Relaxed structures: amorphous As18Te69Se13

A learned potential made each cell by melting and quenching, and DFT then relaxed it at 0 K.

A cell of the glass, with its volume free (18 As, 13 Se and 69 Te atoms), relaxed in r2SCAN+rVV10:
100
Lattice="15.1078 0 0 0 15.1078 0 0 0 15.1078" pbc="T T T"
Te 13.181 14.889 0.242
As 1.71 14.418 0.474
As 4.472 1.458 0.563
Se 1.649 3.887 0.801
As 3.375 5.456 1.295
Te 6.655 7.453 1.284
Te 5.43 3.726 1.407
Te 2.244 9.463 1.483
Te 8.31 12.353 1.554
Te 12.337 4.274 1.693
Te 5.642 11.544 1.821
Se 2.782 0.709 2.124
Te 10.75 10.212 2.109
Te 14.09 12.944 2.093
Te 8.847 5.726 2.319
Te 8.452 1.672 2.422
Se 12.598 8.447 2.71
Te 14.412 5.656 3.16
Te 12.602 2.152 3.443
Te 11.774 12.4 3.468
Te 0.354 10.106 3.622
Te 5.225 14.422 3.684
Te 5.595 9.581 3.75
Te 2.177 12.106 4.208
Te 9.296 0.227 4.628
Te 1.733 6.945 4.572
As 6.456 3.155 4.701
Te 2.676 4.287 4.824
Te 8.213 6.925 4.798
As 11.582 8.519 4.891
Te 14.467 3.289 5.109
Te 5.273 5.475 5.175
Te 7.306 13.415 5.173
Te 4.485 1.494 5.32
Te 12.031 5.975 5.599
Te 3.974 10.76 5.766
As 9.719 3.464 5.887
Te 1.231 15.091 6.141
Se 13.212 9.621 6.351
Se 9.742 10.702 6.565
As 9.593 5.805 6.716
Te 13.156 1.175 6.775
Se 7.586 2.72 6.83
As 11.947 11.709 6.758
Te 2.511 7.472 7.336
Te 14.911 13.21 7.705
Te 11.169 2.745 7.931
Te 1.934 4.725 7.974
Te 10.065 14.236 8.039
As 8.557 12.138 8.094
Te 4.736 13.535 8.06
Se 7.347 8.596 8.245
Te 1.495 11.136 8.214
Te 13.41 6.166 8.424
As 4.189 2.524 8.479
Te 6.537 4.882 8.526
Te 1.824 1.251 8.588
As 11.665 8.109 8.683
As 5.564 10.068 8.842
Te 5.904 0.509 9.369
Te 12.208 11.871 9.472
Te 3.908 8.266 10.066
Te 3.191 12.413 10.195
Te 8.099 3.285 10.315
Te 13.273 9.412 10.308
Te 10.115 6.688 10.361
As 8.113 8.368 10.53
Te 9.326 11.069 10.475
Te 1.714 4.868 10.835
Te 14.612 2.461 10.912
Te 5.797 6.454 10.934
Se 14.292 6.568 10.928
Te 3.809 2.922 11.045
Te 13.072 0.075 11.148
Te 6.459 11.191 11.059
Te 8.888 14.812 11.216
Te 0.397 13.592 11.366
Te 10.666 1.665 11.837
As 12.593 5.235 12.105
Te 4.592 14.471 12.257
Te 7.059 3.843 12.787
Se 0.808 10.197 12.868
Se 13.932 3.522 13.158
Te 12.449 11.434 13.295
As 14.933 12.305 13.576
Te 7.37 14.875 13.684
Se 1.259 0.966 13.88
Te 3.519 6.443 13.935
As 7.667 7.553 13.971
Te 8.467 11.464 14.024
Te 9.111 5.31 14.092
Se 9.553 9.106 14.139
As 2.871 2.677 14.213
Te 12.482 6.714 14.288
Te 3.559 12.945 14.326
Te 0.21 6.776 14.411
Se 11.286 13.486 14.417
Te 4.576 8.913 14.545
Te 9.561 1.178 15.025
As 0.131 9.314 15.003

A cell of the glass, with its volume free (18 As, 13 Se and 69 Te atoms), relaxed in r2SCAN+rVV10:
100
Lattice="15.0278 0 0 0 15.0278 0 0 0 15.0278" pbc="T T T"
As 11.687 10.316 0.009
As 14.036 11.348 -0.001
Te 7.784 7.857 0.148
Se 0.291 9.31 0.066
As 8.498 1.014 0.255
Te 0.891 14.989 0.339
Te 1.504 6.179 0.691
Te 11.952 0.148 0.776
Te 6.284 4.383 1.257
Se 12.773 2.564 1.379
Te 3.247 11.754 1.473
Te 2.822 3.935 1.558
Se 12.106 8.469 1.569
Te 8.818 5.442 1.778
Te 14.159 5.598 1.973
Te 7.069 1.892 2.299
Te 5.28 7.809 2.259
Te 9.087 9.51 2.428
Te 14.369 12.021 2.47
Te 4.387 14.044 2.606
Te 6.466 10.753 2.667
Te 8.631 13.888 2.817
Se 2.979 1.208 2.916
Te 11.617 12.607 2.934
Te 1.251 9.307 3.585
Se 14.859 0.317 3.924
Te 7.885 7.166 4.308
Te 3.525 7.854 4.434
Te 14.404 7.586 4.655
Te 10.427 10.733 4.742
Te 1.262 3.941 4.81
Te 9.109 0.566 4.919
Te 13.025 3.702 4.854
As 1.74 1.251 5.03
Te 10.174 3.896 4.978
Te 10.55 6.631 5.318
Te 3.33 12.814 5.312
Te 5.612 3.426 5.426
Te 5.962 10.795 5.458
As 13.154 14.852 5.561
Te 5.59 14.928 6.029
Te 6.077 5.981 6.284
Te 8.039 9.19 6.498
Se 13.798 8.895 6.848
Se 14.433 13.248 6.816
Te 10.073 13.696 6.806
Te 13.284 2.079 7.11
As 6.848 1.976 7.263
Te 0.576 4.695 7.45
Te 2.364 6.874 7.485
As 3.692 0.451 7.829
Te 2.643 11.843 7.93
Te 9.141 4.044 8.189
As 0.701 8.782 8.309
Te 6.39 12.765 8.28
As 10.328 0.762 8.413
Te 11.096 6.036 8.392
As 12.679 12.699 8.406
Se 5.144 1.994 8.988
Te 4.008 9.328 9.157
As 4.106 13.513 9.36
Te 10.563 9.332 9.616
As 7.325 7.017 9.709
Te 12.574 15.005 9.685
Te 1.498 2.324 9.832
Te 14.336 7.349 9.969
Te 6.415 10.567 10.029
Te 8.434 0.036 10.15
Se 7.55 4.662 10.148
Te 2.96 4.706 10.341
Te 13.915 11.337 10.346
Te 9.61 11.884 10.293
Te 13.417 3.587 10.81
Te 5.089 7.357 11.049
Te 0.619 13.349 11.244
Te 11.35 5.521 11.268
Te 9.056 7.997 11.505
Te 2.646 0.713 11.783
Te 1.248 7.171 11.929
Te 9.885 1.511 11.992
As 5.317 1.487 12.399
Se 6.334 14.257 12.404
Te 10.832 12.707 12.642
As 0.563 9.596 12.709
Se 2.879 10.345 12.667
Te 3.946 4.369 12.919
Se 12.077 8.969 13.122
Te 14.523 4.154 13.274
Te 7.903 2.844 13.437
Te 13.807 14.753 13.653
Te 2.282 12.804 13.949
As 2.424 2.4 14.127
As 12.256 3.124 14.152
Te 6.28 10.242 14.202
Te 10.855 5.439 14.32
Te 8.806 12.205 14.521
Se 4.523 1.281 14.689
As 12.933 7.167 14.74
As 6.959 14.114 14.716
Te 3.806 8.974 14.853

A cell of the glass, with its volume free (18 As, 13 Se and 69 Te atoms), relaxed in r2SCAN+rVV10:
100
Lattice="15.0812 0 0 0 15.0812 0 0 0 15.0812" pbc="T T T"
Te 11.456 0.444 0.226
Se 1.743 1.5 0.229
Te 7.355 1.838 0.216
As 3.411 10.296 0.288
Te 11.648 9.519 0.643
Te 7.432 9.502 0.726
Te 4.634 3.531 0.932
Te 8.53 6.535 0.904
Te 13.139 13.383 0.933
Te 1.877 4.291 1.093
Te 4.693 8.13 1.082
Te 3.22 14.11 1.087
Te 9.569 3.897 1.285
Te 1.978 7.103 1.557
Te 4.955 11.961 1.584
As 13.954 8.801 1.809
As 8.178 14.851 1.776
Se 0.139 11.043 1.935
Te 12.482 6.165 2.11
As 10.44 7.819 2.285
Te 13.635 1.82 3.178
Te 1.275 14.027 3.199
Te 9.211 11.64 3.38
Se 6.33 14.668 3.362
Se 9.594 0.67 3.513
Te 5.807 5.951 3.702
Te 7.176 3.566 3.766
Te 7.423 9.561 4.027
As 3.471 4.822 4.189
Se 13.715 8.855 4.216
Se 2.207 6.837 4.274
As 0.365 10.549 4.269
Te 1.177 1.449 4.385
Te 12.843 4.145 4.359
Te 12.167 13.426 4.412
As 8.084 14.481 5.015
Te 10.042 6.195 5.191
As 10.924 11.256 5.326
Te 3.639 13.366 5.367
Se 3.921 0.788 5.723
Te 14.395 12.514 5.728
Te 4.419 10.092 5.795
Te 8.517 3.96 6.174
Te 9 8.571 6.153
Te 7.186 1.195 6.837
Te 3.779 4.257 6.792
Te 0.85 4.133 6.903
Te 5.782 12.214 6.93
Se 9.717 12.098 7.249
Te 12.796 3.783 7.431
Te 12.534 6.548 7.363
Te 2.15 10.067 7.438
Te 6.053 7.101 7.859
Se 14.789 0.937 8.032
Se 13.095 10.262 8.237
Se 12.289 14.005 8.333
Te 9.483 0.802 8.379
Te 3.576 1.091 8.416
As 3.559 6.795 8.542
Te 2.504 13.687 8.904
As 11.434 11.875 9.035
As 1.094 2.559 9.138
Te 14.757 7.048 9.117
Te 6.716 9.409 9.379
Te 9.398 3.421 9.465
Te 6.636 3.793 9.532
Te 9.435 8.693 9.49
Te 3.12 9.127 9.853
As 14.044 14.7 9.923
As 4.541 12.385 10.039
Te 6.255 14.368 10.033
As 13.033 8.785 10.225
Te 13.913 4.056 10.33
Te 3.634 4.994 10.538
Te 8.229 12.439 10.739
Te 12.647 1.571 11.138
Te 8.589 6.342 11.36
Te 1.609 0.49 11.497
As 14.627 10.141 11.547
Se 6.382 2.64 11.761
Te 10.074 10.069 11.95
Te 12.799 11.928 12.192
Se 3.709 12.421 12.407
Te 4.704 6.344 12.697
Te 0.673 4.557 12.778
Te 11.281 5.993 12.879
As 4.063 10.11 12.948
Te 6.798 9.689 13.005
As 7.165 12.331 13.144
Te 10.256 14.415 13.079
Te 7.183 4.727 13.228
Te 14.933 1.675 13.381
Te 1.705 7.383 13.386
Te 10.215 3.554 13.604
Te 14.217 8.52 13.574
Te 14.724 13.338 13.751
As 3.666 2.21 13.915
Te 5.372 0.195 13.965
Te 9.446 12.061 14.445
Te 13.618 5.115 14.611

A cell of the glass, with its volume free (18 As, 13 Se and 69 Te atoms), relaxed in r2SCAN+rVV10:
100
Lattice="15.0447 0 0 0 15.0447 0 0 0 15.0447" pbc="T T T"
As 6.315 9.944 0.101
Te 6.642 2.605 0.169
Te 7.724 13.726 0.499
Te 14.448 0.132 0.636
Te 12.108 3.502 0.842
Te 8.668 5.077 0.82
As 6.574 6.655 0.921
As 0.598 10.502 0.973
Te 1.471 7.225 1.117
As 4.52 3.236 1.645
Te 14.014 12.523 1.738
Te 8.88 0.853 1.815
Te 2.818 14.813 1.756
Te 2.981 11.128 1.913
Te 13.964 7.301 2.211
Te 10.884 9.373 2.277
Se 5.081 5.41 2.437
Te 6.406 12.692 2.837
Te 13.471 4.629 2.925
Te 10.009 6.753 2.918
Te 3.094 8.506 3.013
Te 10.879 14.258 3.001
As 8.837 10.752 3.288
Te 0.576 0.267 3.458
Te 4.875 14.865 3.636
Te 9.625 3.698 3.861
Te 1.453 3.099 4.032
Te 7.511 8.574 4.052
Te 12.662 1.161 4.562
As 7.115 3.242 4.621
Te 0.374 9.943 4.97
Te 5.298 10.132 4.996
Te 2.008 12.192 5.113
As 9.297 13.903 5.121
Se 1.7 5.637 5.167
Te 12.886 10.956 5.402
Se 9.567 11.487 5.461
Te 6.45 5.665 5.578
Te 3.462 2.077 5.792
Te 13.62 7.018 5.954
Se 10.835 4.079 6.144
As 10.125 6.402 6.273
Te 14.531 2.549 6.46
Te 8.124 1.845 6.576
Te 5.911 13.198 6.704
Te 11.223 14.637 6.801
As 0.199 5.254 6.935
Te 4.249 8.321 6.864
As 8.079 5.994 7.647
Te 5.802 0.726 7.708
Te 4.086 4.219 7.74
Te 1.69 12.811 7.828
Se 7.786 8.367 7.943
Te 11.782 7.241 8.138
Te 12.894 10.774 8.17
Te 12.58 2.874 8.524
As 4.119 10.39 8.527
Te 7.479 12.007 8.752
Te 14.075 13.178 8.91
Te 9.249 14.136 8.895
Te 2.604 0.699 9.045
Te 1.583 9.998 9.219
Te 1.773 7.193 9.354
As 7.187 3.448 9.673
Te 9.462 8.48 9.845
Te 5.587 5.559 10.111
Se 9.426 4.154 10.227
Te 3.43 3.132 10.302
Te 14.125 4.315 10.322
Se 5.369 9.345 10.31
Te 4.888 13.093 10.58
Te 11.792 13.967 11.049
Se 14.523 0.76 11.287
Te 2.392 14.154 11.322
Te 12.39 9.702 11.386
As 9.05 1.039 11.617
Se 6.778 2.03 11.573
As 13.014 2.542 11.936
As 4.354 10.839 11.94
Te 2.196 6.657 12.002
Te 10.415 11.747 12.083
Te 7.577 7.326 12.165
Se 11.22 5.715 12.349
As 9.184 4.441 12.638
Se 8.429 14.027 12.634
Te 13.804 13.757 13.04
Te 14.559 6.718 13.095
Te 2.844 1.691 13.303
Se 6.122 11.601 13.4
Se 9.973 2.239 13.523
Te 0.99 10.705 13.472
As 13.699 9.267 13.644
As 5.579 6.183 13.738
Te 4.317 8.443 14.094
Te 14.294 3.039 14.225
Te 5.209 0.316 14.326
Te 8.592 8.788 14.331
Te 11.837 6.897 14.543
Te 3.027 4.131 14.711
Te 12.071 11.94 14.701

A cell of the glass, with its volume free (18 As, 13 Se and 69 Te atoms), relaxed in r2SCAN+rVV10:
100
Lattice="15.0718 0 0 0 15.0718 0 0 0 15.0718" pbc="T T T"
Te 7.891 7.82 0.254
Te 7.022 12.989 0.308
Te 11.186 4.263 0.708
Te 5.249 10.898 0.924
Te 12.327 1.342 1.11
Te 1.295 0.881 1.242
As 9.102 11.583 1.217
Te 6.917 1.581 1.29
Te 12.963 13.59 1.398
Te 13.752 5.272 1.729
Te 11.844 9.611 1.769
Te 3.428 8.413 2.146
Te 4.039 5.611 2.384
Te 10.434 13.473 2.567
Te 4.284 0.133 2.689
Te 7.722 8.262 2.953
As 13.833 8.684 3.275
As 8.032 10.861 3.341
Te 1.514 12.019 3.377
Te 0.357 3.545 3.584
Te 10.836 3.577 3.987
Te 4.806 2.758 4.095
Se 12.489 6.892 4.198
As 14.176 12.205 4.43
Te 5.784 13.594 4.44
Te 8.158 4.199 4.457
Te 1.144 6.268 4.533
Te 4.58 8.766 4.618
Te 10.404 10.898 4.606
Te 8.168 0.06 4.789
Te 11.341 1.007 4.938
Se 13.69 9.994 5.317
Te 2.355 2.692 5.423
Se 5.213 5.162 5.535
As 2.555 14.897 5.582
Te 2.857 12.103 5.787
Se 10.059 8.633 5.904
Te 2.076 8.918 5.906
As 14.085 6.441 6.052
Se 0.241 0.179 6.186
Se 13.76 4.083 6.328
Te 9.604 5.177 6.682
As 14.792 12.958 6.746
Te 12.127 13.419 7.046
Te 7.522 1.725 7.075
Te 7.32 12.855 7.125
Te 8.083 9.072 7.429
Se 3.775 0.383 7.629
Te 12.075 1.061 7.827
As 4.838 4.786 7.858
Te 2.256 4.245 8.314
Te 5.367 11.06 8.292
Te 12.239 4.272 8.473
Se 4.906 7.165 8.491
Te 7.954 6.055 8.672
As 6.81 14.89 8.741
Te 2.522 8.075 8.764
Te 14.948 9.952 8.812
Te 2.398 13.879 9.228
Te 12.084 10.083 9.258
Te 7.063 3.455 9.746
Te 9.034 10.681 9.658
As 15.059 1.863 9.985
Se 8.955 14.913 10.005
Te 12.499 12.905 10.279
Te 14.274 4.401 10.37
Te 4.534 12.59 10.415
Te 9.605 2.744 10.62
Te 11.37 7.593 10.681
Te 12.804 0.824 10.876
Te 0.545 11.729 10.941
Te 2.853 4.491 11.027
As 7.913 8.699 11.196
Te 2.388 7.334 11.749
Se 14.894 7.418 11.689
Te 9.919 5.256 12.005
Te 1.589 1.802 12.088
Te 6.064 6.422 12.063
Te 8.106 14.144 12.363
Se 6.661 10.332 12.534
Te 2.715 10.775 12.56
As 9.936 8.468 12.734
Se 5.509 2.67 12.815
Te 9.81 11.226 12.811
As 14.119 9.5 12.897
Te 0.355 14.27 12.953
Te 12.298 12.41 13.106
Te 12.337 4.409 13.161
Te 4.366 14.385 13.727
Te 10.214 0.228 13.957
As 6.029 4.741 14.036
As 5.681 8.881 14.225
Te 8.759 2.566 14.487
As 14.492 1.77 14.609
Te 0.923 9.973 14.613
Te 12.703 8.076 14.657
As 4.683 1.69 14.837
Se 14.977 4.181 14.778
Te 3.501 4.904 14.896
As 2.021 13.81 14.922

A cell of the glass, with its volume free (18 As, 13 Se and 69 Te atoms), relaxed in r2SCAN+rVV10:
100
Lattice="14.9993 0 0 0 14.9993 0 0 0 14.9993" pbc="T T T"
Te 13.771 9.953 0.066
Te 7.739 3.049 0.621
Te 2.915 9.476 0.566
Te 9.581 9.64 0.648
As 12.693 2.547 0.919
Se 3.099 5.238 0.867
Te 11.899 13.459 0.907
Te 0.13 3.575 0.979
Te 5.294 13.017 1.131
Te 2.589 12.077 1.279
Te 7.19 7.566 1.479
Te 8.537 0.562 1.662
Te 3.894 2.592 2.022
Te 11.319 4.273 2.331
As 14.819 5.799 2.512
Te 11.696 9.116 2.648
Te 12.741 0.516 2.66
Te 6.168 5.292 2.972
Te 1.025 14.906 2.956
Te 3.18 8.513 3.171
Te 9.732 12.594 3.386
Te 3.862 0.069 3.499
Te 5.624 11.139 3.921
As 1.193 3.006 4
Te 0.954 10.054 4.016
As 13.059 5.057 4.122
Se 1.563 5.418 4.113
Se 14.039 8.366 4.176
Te 8.719 5.887 4.324
Te 8.936 2.15 4.658
Te 7.313 13.196 4.678
Se 13.806 12.375 4.752
Te 10.416 10.227 4.874
Se 13.917 2.982 4.986
Te 6.169 2.005 5.184
As 7.165 7.846 5.323
Te 5.083 6.252 5.538
Te 2.648 12.672 5.537
As 0.422 14.088 5.472
Te 2.61 2.27 6.164
Te 10.6 7.346 6.326
Te 5.308 10.129 6.549
As 11.873 14.766 6.471
Te 1.776 8.397 6.748
Te 9.34 0.389 6.858
As 13.297 11.377 6.913
Te 14.206 7.394 7.133
As 10.465 3.894 7.382
As 8.251 7.644 7.545
Te 5.875 13.293 7.529
Te 2.116 4.578 7.734
Se 11.446 12.733 7.71
Te 6.021 1.145 7.811
Se 8.09 4.161 7.814
Te 8.191 10.235 7.924
As 2.218 11.537 7.895
Se 12.922 1.245 8.081
Te 14.974 12.806 8.447
Te 5.023 7.093 8.579
Te 11.47 5.805 8.826
As 10.953 2.178 9.158
Te 14.717 4.041 9.312
Te 4.5 4.434 9.358
Te 3.771 13.116 9.426
Te 2.179 7.826 9.467
Te 14.274 8.137 9.805
Te 10.345 9.863 9.791
Te 7.61 4.866 10.259
Te 2.224 0.892 10.369
Te 9.407 14.161 10.404
Se 12.088 3.759 10.646
Te 4.802 1.526 11.138
Te 5.3 9.483 11.088
Te 13.33 11.606 11.278
Te 8.163 2.411 11.512
Te 1.013 3.143 11.54
Te 9.082 11.664 11.506
Te 11.856 0.003 11.762
Te 5.041 12.075 12.22
As 0.594 12.448 12.31
Te 7.583 8.526 12.37
Te 11.912 7.153 12.45
Se 2.461 6.708 12.577
Se 1.752 10.338 12.555
As 14.76 8.966 12.817
Te 14.48 0.659 13.348
Te 5.981 5.211 13.369
Te 11.601 10.964 13.515
Te 9.665 3.397 13.617
As 3.389 4.655 13.608
Se 13.706 5.67 13.603
Te 4.887 0.17 13.664
As 10.843 0.498 14.132
Te 8.518 14.365 14.052
As 0.683 7.073 14.166
As 5.803 7.705 14.159
Te 9.963 7.11 14.418
Se 6.198 11.294 14.489
Te 14.71 13.268 14.724
Te 2.643 1.311 14.881
